Relaxed point defects in Hf5RhSb2 (I4/mcm)

Each is one defect in a periodic cell, named by the atoms that it adds and removes. Nearby atoms may have rearranged, and its site needn't be the most stable one. Unless it was free, the lattice is the bulk crystal's, which may come from another functional.

One Hf vacancy (Hf29Rh6Sb12), relaxed in LDA:
47
Lattice="0 10.8054 0 5.4027 -5.4027 8.0997 21.6108 0 16.1993" pbc="T T T"
Sb 1.703 3.699 2.514
Hf 2.265 0.825 2.713
Hf 3.207 6.217 2.731
Hf 5.403 0 4.094
Hf 6.231 3.102 5.421
Hf 4.574 7.703 5.421
Sb 3.65 1.753 5.454
Sb 7.156 9.053 5.454
Rh 5.403 5.403 6.751
Hf 5.403 0 6.882
Hf 6.217 -3.207 8.069
Hf 8.61 -0.815 8.069
Hf 9.98 2.265 8.086
Hf 7.668 4.577 8.086
Sb 9.055 7.153 8.087
Sb 7.106 1.703 8.285
Rh 10.805 0 9.45
Hf 10.805 5.403 9.45
Hf 9.98 -2.265 10.813
Hf 13.001 -0.815 10.83
Hf 11.631 2.265 10.813
Sb 9.055 3.652 10.812
Hf 13.943 4.577 10.813
Sb 12.556 7.153 10.812
Rh 10.805 0 12.148
Sb 14.455 -1.753 13.445
Hf 13.106 0.828 13.478
Hf 15.38 3.102 13.478
Hf 13.908 6.231 13.521
Hf 17.036 7.703 13.478
Hf 16.208 0 14.806
Rh 16.208 5.403 14.851
Sb 17.959 -1.751 16.187
Hf 19.346 0.825 16.186
Hf 17.033 3.138 16.186
Hf 18.404 6.217 16.168
Hf 20.796 8.61 16.168
Sb 19.908 3.699 16.385
Rh 21.611 0 17.549
Sb 19.908 -3.699 18.714
Hf 22.425 -2.195 18.93
Hf 20.796 2.195 18.93
Hf 21.611 5.403 20.116
Rh 21.611 0 20.248
Sb 23.364 -3.65 21.545
Hf 23.911 -0.828 21.62
Hf 24.713 4.574 21.578
